Relaxed structures from a DFT study of Si on Ga's site next to interstitial F in GaN (P63mc)

They can include metastable forms and reference structures, such as a clean host or a free molecule. Learned potentials proposed many of the starting structures, and made any amorphous part.

A periodic cell (FGa77N78Si), relaxed in HSE06:
157
Lattice="11.1469 -2.7582 5.178 -1.5924 -8.2745 10.356 6.3697 -5.5163 -10.356" pbc="T T T"
N 7.963 -6.433 -8.406
Ga 6.367 -7.354 -7.791
N 6.37 -7.348 -5.85
N 9.562 -7.355 -5.816
N 12.739 -7.355 -5.813
N 4.775 -4.608 -5.81
Ga 6.369 -9.146 -5.151
Ga 4.779 -6.457 -5.201
Ga 7.958 -6.456 -5.199
Ga 11.148 -6.434 -5.179
N 4.823 -6.563 -3.252
N 7.916 -6.563 -3.252
N 6.366 -3.612 -3.271
N 9.567 -9.21 -3.228
N 12.737 -9.193 -3.232
N 15.918 -9.192 -3.234
N 6.369 -8.998 -3.153
N 11.134 -6.436 -3.224
N 3.182 -3.685 -3.229
Ga 4.784 -10.068 -2.574
Ga 7.957 -10.067 -2.577
Ga 11.154 -10.121 -2.588
Ga 14.329 -10.112 -2.597
Ga 9.557 -7.381 -2.599
Ga 12.733 -7.356 -2.591
Ga 15.919 -7.358 -2.588
Ga 4.786 -4.59 -2.585
Ga 7.951 -4.588 -2.585
Si 6.37 -7.247 -2.539
F 6.37 -5.599 -1.851
N 6.371 -7.49 -0.711
N 6.367 -12.868 -0.632
N 4.765 -10.133 -0.629
N 7.976 -10.135 -0.632
N 11.15 -10.115 -0.635
N 14.325 -10.116 -0.645
N 3.184 -7.358 -0.643
N 9.555 -7.359 -0.644
N 12.737 -7.355 -0.639
N 4.703 -4.557 -0.587
N 8.039 -4.554 -0.588
N 11.168 -4.591 -0.63
N 3.177 -1.828 -0.634
Ga 4.77 -11.963 0.007
Ga 7.969 -11.967 0.003
Ga 11.148 -11.954 0.001
Ga 14.327 -11.952 0.001
Ga 6.372 -9.257 0.008
Ga 9.557 -9.198 0.002
Ga 12.74 -9.192 -0.003
Ga 4.777 -6.434 -0.016
Ga 7.964 -6.432 -0.017
Ga 11.146 -6.431 -0.002
Ga 14.332 -6.438 -0.003
Ga 3.146 -3.659 0.029
Ga 6.37 -3.681 -0.005
Ga 1.59 -0.914 -0.001
N 4.785 -6.445 1.937
N 7.956 -6.44 1.936
N 9.557 -14.712 1.951
N 4.774 -11.954 1.96
N 7.962 -11.956 1.957
N 11.146 -11.952 1.954
N 14.319 -11.969 1.953
N 3.182 -9.191 1.951
N 6.375 -9.202 1.953
N 9.559 -9.196 1.954
N 12.752 -9.195 1.952
N 1.593 -6.429 1.959
N 11.145 -6.433 1.953
N 3.167 -3.674 1.98
N 6.369 -3.678 1.953
N 9.575 -3.658 1.978
Ga 6.369 -12.873 2.593
Ga 9.556 -12.874 2.589
Ga 12.732 -12.881 2.592
Ga 4.775 -10.11 2.585
Ga 7.968 -10.118 2.593
Ga 11.153 -10.113 2.591
Ga 14.329 -10.139 2.581
Ga 3.186 -7.352 2.586
Ga 6.372 -7.361 2.586
Ga 9.552 -7.355 2.583
Ga 12.738 -7.355 2.593
Ga 1.578 -4.591 2.607
Ga 4.774 -4.598 2.575
Ga 7.968 -4.592 2.575
Ga 11.157 -4.594 2.597
Ga 3.186 -1.834 2.591
Ga 6.371 -1.842 2.588
N 14.327 -15.629 4.546
N 6.37 -12.88 4.549
N 9.556 -12.871 4.542
N 12.736 -12.872 4.544
N 1.601 -10.113 4.543
N 4.777 -10.098 4.528
N 7.964 -10.116 4.545
N 11.148 -10.111 4.545
N 6.369 -7.355 4.538
N 9.545 -7.357 4.536
N 12.72 -7.353 4.544
N 3.181 -7.344 4.541
N 4.776 -4.6 4.533
N 7.959 -4.601 4.532
N 11.146 -4.598 4.549
N 1.576 -4.579 4.568
Ga 12.736 -14.71 5.181
Ga 7.961 -11.956 5.179
Ga 11.146 -11.95 5.181
Ga 14.328 -11.954 5.179
Ga 4.775 -11.937 5.163
Ga 3.187 -9.185 5.176
Ga 6.371 -9.193 5.177
Ga 9.554 -9.193 5.182
Ga 12.74 -9.189 5.18
Ga 1.59 -6.423 5.184
Ga 4.778 -6.435 5.175
Ga 7.959 -6.436 5.176
Ga 11.134 -6.439 5.176
Ga 3.19 -3.678 5.175
Ga 6.368 -3.68 5.169
Ga 9.548 -3.679 5.168
N 12.734 -14.709 7.134
N 7.964 -11.961 7.13
N 11.146 -11.951 7.134
N 3.173 -9.169 7.129
N 6.38 -9.184 7.129
N 9.555 -9.191 7.137
N 1.576 -6.393 7.137
N 4.779 -6.438 7.129
N 7.964 -6.435 7.131
N 11.14 -6.438 7.128
Ga 9.555 -12.871 7.775
Ga 12.739 -12.87 7.768
Ga 1.597 -10.113 7.77
Ga 4.775 -10.087 7.754
Ga 7.963 -10.115 7.772
Ga 11.148 -10.111 7.771
Ga 6.372 -7.353 7.767
Ga 9.555 -7.35 7.778
Ga 0.002 -7.342 7.773
Ga 3.174 -7.334 7.767
N 4.781 -10.111 9.713
N 7.981 -10.093 9.726
N 11.152 -10.106 9.725
N 3.189 -7.359 9.719
N 6.371 -7.356 9.72
N 9.57 -7.332 9.741
Ga 8.003 -11.926 10.384
Ga 11.161 -11.947 10.36
Ga 3.188 -9.2 10.352
Ga 6.372 -9.197 10.354
Ga 9.567 -9.174 10.362
N 11.153 -11.942 12.314
N 6.371 -9.198 12.309
N 9.573 -9.152 12.317
Ga 7.974 -10.091 12.952

A periodic cell (FGa77N78Si), relaxed in DD-r2SCAN (18.4% exact exchange):
157
Lattice="11.0986 -2.7462 5.1569 -1.5855 -8.2385 10.3138 6.342 -5.4924 -10.3138" pbc="T T T"
N 7.928 -6.406 -8.373
Ga 6.339 -7.324 -7.76
N 6.342 -7.317 -5.828
N 9.521 -7.324 -5.794
N 12.683 -7.324 -5.791
N 4.754 -4.589 -5.789
Ga 4.758 -6.43 -5.182
Ga 7.924 -6.429 -5.18
Ga 11.1 -6.407 -5.159
Ga 6.341 -9.108 -5.131
N 6.338 -3.596 -3.261
N 9.526 -9.171 -3.216
N 12.681 -9.154 -3.22
N 15.849 -9.154 -3.223
N 4.799 -6.536 -3.242
N 7.883 -6.536 -3.241
N 11.086 -6.409 -3.213
N 3.169 -3.67 -3.217
N 6.341 -8.962 -3.143
Ga 11.105 -10.078 -2.579
Ga 14.266 -10.07 -2.588
Ga 4.763 -10.026 -2.565
Ga 7.922 -10.025 -2.568
Ga 9.516 -7.35 -2.589
Ga 12.678 -7.325 -2.582
Ga 15.849 -7.327 -2.579
Ga 4.766 -4.572 -2.575
Ga 7.914 -4.57 -2.575
Si 6.342 -7.216 -2.53
F 6.342 -5.572 -1.85
N 6.343 -7.457 -0.708
N 6.339 -12.813 -0.631
N 4.744 -10.09 -0.628
N 7.941 -10.092 -0.631
N 11.101 -10.072 -0.634
N 14.262 -10.074 -0.645
N 3.17 -7.327 -0.642
N 9.513 -7.328 -0.643
N 12.681 -7.324 -0.637
N 11.12 -4.573 -0.629
N 4.682 -4.538 -0.585
N 8.004 -4.535 -0.586
N 3.162 -1.822 -0.632
Ga 4.749 -11.912 0.005
Ga 7.934 -11.916 0.002
Ga 11.1 -11.904 0
Ga 14.264 -11.901 0
Ga 6.344 -9.218 0.008
Ga 9.515 -9.159 0.001
Ga 12.684 -9.153 -0.004
Ga 4.756 -6.407 -0.016
Ga 7.929 -6.405 -0.017
Ga 11.098 -6.404 -0.003
Ga 14.27 -6.411 -0.004
Ga 6.342 -3.666 -0.006
Ga 3.131 -3.644 0.028
Ga 1.583 -0.911 -0.002
N 9.515 -14.649 1.942
N 7.927 -11.905 1.947
N 11.098 -11.901 1.945
N 14.257 -11.918 1.944
N 3.167 -9.152 1.942
N 6.347 -9.163 1.944
N 9.517 -9.157 1.944
N 12.695 -9.156 1.942
N 1.586 -6.402 1.949
N 4.764 -6.418 1.928
N 7.922 -6.413 1.927
N 11.097 -6.407 1.943
N 6.341 -3.663 1.944
N 4.753 -11.903 1.95
N 3.152 -3.659 1.971
N 9.534 -3.643 1.969
Ga 6.341 -12.818 2.581
Ga 9.514 -12.819 2.578
Ga 12.676 -12.826 2.58
Ga 4.754 -10.067 2.573
Ga 7.933 -10.075 2.582
Ga 11.104 -10.071 2.579
Ga 14.265 -10.096 2.569
Ga 3.171 -7.321 2.575
Ga 6.344 -7.33 2.575
Ga 9.51 -7.324 2.572
Ga 12.683 -7.324 2.582
Ga 1.571 -4.572 2.596
Ga 4.753 -4.579 2.564
Ga 7.934 -4.573 2.564
Ga 11.108 -4.575 2.586
Ga 3.172 -1.828 2.579
Ga 6.343 -1.835 2.576
N 14.264 -15.562 4.526
N 6.342 -12.825 4.528
N 9.514 -12.816 4.522
N 12.68 -12.817 4.524
N 1.594 -10.07 4.523
N 4.756 -10.055 4.507
N 7.929 -10.073 4.525
N 11.1 -10.068 4.525
N 3.167 -7.313 4.521
N 6.341 -7.324 4.518
N 9.503 -7.326 4.517
N 12.665 -7.322 4.524
N 1.569 -4.56 4.549
N 4.755 -4.581 4.513
N 7.925 -4.582 4.513
N 11.098 -4.579 4.529
Ga 4.754 -11.886 5.14
Ga 6.34 -3.665 5.147
Ga 9.506 -3.664 5.146
Ga 12.68 -14.647 5.159
Ga 7.926 -11.905 5.157
Ga 11.097 -11.899 5.159
Ga 14.266 -11.903 5.157
Ga 6.344 -9.155 5.155
Ga 9.512 -9.154 5.16
Ga 3.173 -9.147 5.154
Ga 12.685 -9.15 5.158
Ga 1.583 -6.396 5.162
Ga 4.757 -6.408 5.154
Ga 7.924 -6.409 5.154
Ga 11.085 -6.412 5.154
Ga 3.176 -3.663 5.153
N 12.679 -14.647 7.103
N 7.928 -11.911 7.1
N 11.097 -11.9 7.103
N 9.513 -9.152 7.107
N 3.159 -9.13 7.099
N 6.352 -9.145 7.099
N 1.569 -6.367 7.107
N 4.758 -6.411 7.098
N 7.929 -6.408 7.101
N 11.091 -6.411 7.097
Ga 9.513 -12.816 7.743
Ga 12.683 -12.815 7.736
Ga 1.59 -10.071 7.737
Ga 7.928 -10.073 7.739
Ga 11.1 -10.069 7.738
Ga 4.754 -10.044 7.722
Ga 0.002 -7.312 7.74
Ga 3.16 -7.303 7.735
Ga 6.344 -7.322 7.734
Ga 9.513 -7.32 7.745
N 4.76 -10.069 9.672
N 7.946 -10.05 9.685
N 11.104 -10.064 9.684
N 3.175 -7.328 9.678
N 6.343 -7.325 9.679
N 9.528 -7.301 9.7
Ga 7.968 -11.875 10.341
Ga 11.112 -11.897 10.317
Ga 3.174 -9.161 10.309
Ga 6.344 -9.158 10.311
Ga 9.525 -9.136 10.319
N 11.105 -11.892 12.262
N 6.343 -9.16 12.257
N 9.531 -9.114 12.265
Ga 7.94 -10.048 12.898

A periodic cell (FGa77N78Si), relaxed in r2SCAN:
157
Lattice="11.1433 -2.7573 5.1844 -1.5919 -8.2718 10.3687 6.3676 -5.5145 -10.3687" pbc="T T T"
N 7.96 -6.432 -8.418
Ga 6.364 -7.353 -7.801
N 6.368 -7.346 -5.86
N 9.559 -7.354 -5.826
N 12.734 -7.353 -5.823
N 4.773 -4.607 -5.82
Ga 6.367 -9.145 -5.158
Ga 4.777 -6.457 -5.208
Ga 7.956 -6.455 -5.206
Ga 11.144 -6.432 -5.185
N 4.82 -6.563 -3.26
N 7.914 -6.563 -3.259
N 6.363 -3.61 -3.279
N 9.564 -9.209 -3.234
N 12.732 -9.191 -3.238
N 15.913 -9.191 -3.241
N 6.367 -8.997 -3.16
N 11.131 -6.434 -3.231
N 3.18 -3.684 -3.236
Ga 4.782 -10.067 -2.577
Ga 7.954 -10.067 -2.58
Ga 11.15 -10.119 -2.592
Ga 14.323 -10.11 -2.601
Ga 9.554 -7.38 -2.602
Ga 12.729 -7.354 -2.594
Ga 15.913 -7.357 -2.591
Ga 4.783 -4.588 -2.588
Ga 7.948 -4.587 -2.588
Si 6.367 -7.247 -2.544
F 6.367 -5.594 -1.855
N 6.369 -7.49 -0.713
N 6.364 -12.865 -0.635
N 4.763 -10.131 -0.632
N 7.973 -10.134 -0.635
N 11.146 -10.113 -0.638
N 14.319 -10.114 -0.649
N 3.183 -7.356 -0.646
N 9.552 -7.358 -0.647
N 12.732 -7.353 -0.642
N 4.699 -4.555 -0.589
N 8.038 -4.552 -0.589
N 11.165 -4.591 -0.633
N 3.175 -1.829 -0.637
Ga 4.767 -11.961 0.007
Ga 7.966 -11.964 0.003
Ga 11.144 -11.952 0
Ga 14.321 -11.949 0.001
Ga 6.37 -9.257 0.01
Ga 9.554 -9.196 0.002
Ga 12.735 -9.19 -0.004
Ga 4.775 -6.433 -0.015
Ga 7.961 -6.431 -0.016
Ga 11.142 -6.43 -0.002
Ga 14.327 -6.437 -0.003
Ga 3.143 -3.658 0.03
Ga 6.368 -3.68 -0.005
Ga 1.589 -0.914 0
N 4.783 -6.443 1.938
N 7.953 -6.439 1.936
N 9.553 -14.708 1.951
N 4.772 -11.951 1.96
N 7.959 -11.953 1.957
N 14.314 -11.967 1.953
N 11.142 -11.949 1.954
N 3.18 -9.189 1.951
N 6.373 -9.201 1.954
N 9.556 -9.194 1.954
N 12.747 -9.193 1.952
N 1.592 -6.428 1.958
N 11.141 -6.432 1.953
N 3.165 -3.674 1.981
N 6.367 -3.678 1.953
N 9.573 -3.658 1.979
Ga 6.366 -12.87 2.596
Ga 9.552 -12.871 2.593
Ga 12.727 -12.878 2.595
Ga 4.773 -10.107 2.588
Ga 7.965 -10.116 2.596
Ga 11.149 -10.111 2.594
Ga 14.323 -10.136 2.583
Ga 3.184 -7.35 2.589
Ga 6.369 -7.359 2.589
Ga 9.549 -7.353 2.586
Ga 12.733 -7.353 2.596
Ga 1.577 -4.591 2.611
Ga 4.772 -4.597 2.579
Ga 7.966 -4.591 2.578
Ga 11.153 -4.593 2.601
Ga 3.185 -1.835 2.594
Ga 6.368 -1.843 2.591
N 14.322 -15.625 4.55
N 9.553 -12.868 4.545
N 12.731 -12.869 4.548
N 1.6 -10.111 4.546
N 4.776 -10.096 4.53
N 7.961 -10.114 4.548
N 11.145 -10.109 4.548
N 6.366 -7.354 4.541
N 9.541 -7.356 4.54
N 12.716 -7.351 4.547
N 3.18 -7.342 4.544
N 4.774 -4.6 4.536
N 7.957 -4.601 4.536
N 6.368 -12.877 4.552
N 1.575 -4.579 4.572
N 11.142 -4.597 4.552
Ga 12.731 -14.706 5.187
Ga 7.959 -11.953 5.185
Ga 14.323 -11.951 5.185
Ga 4.773 -11.934 5.169
Ga 11.142 -11.947 5.187
Ga 3.186 -9.184 5.183
Ga 6.369 -9.192 5.183
Ga 9.551 -9.191 5.188
Ga 12.736 -9.187 5.186
Ga 1.589 -6.422 5.19
Ga 4.776 -6.434 5.182
Ga 7.955 -6.435 5.182
Ga 11.129 -6.438 5.183
Ga 3.189 -3.678 5.181
Ga 6.366 -3.68 5.175
Ga 9.544 -3.679 5.175
N 12.729 -14.706 7.14
N 7.962 -11.958 7.136
N 11.142 -11.948 7.14
N 3.171 -9.167 7.135
N 6.378 -9.182 7.135
N 9.552 -9.189 7.144
N 1.575 -6.393 7.144
N 4.777 -6.437 7.135
N 7.961 -6.434 7.137
N 11.136 -6.437 7.134
Ga 9.552 -12.868 7.785
Ga 12.734 -12.867 7.778
Ga 1.596 -10.11 7.78
Ga 4.773 -10.084 7.763
Ga 7.96 -10.113 7.782
Ga 11.145 -10.109 7.78
Ga 6.37 -7.352 7.776
Ga 0.002 -7.342 7.782
Ga 3.173 -7.332 7.777
Ga 9.552 -7.349 7.787
N 4.779 -10.109 9.722
N 7.979 -10.09 9.736
N 11.149 -10.104 9.734
N 3.188 -7.358 9.729
N 6.368 -7.355 9.729
N 9.566 -7.331 9.75
Ga 8.001 -11.923 10.398
Ga 11.158 -11.945 10.373
Ga 3.187 -9.198 10.365
Ga 6.37 -9.195 10.367
Ga 9.564 -9.172 10.374
N 11.149 -11.94 12.327
N 6.368 -9.197 12.322
N 9.57 -9.151 12.329
Ga 7.971 -10.089 12.968
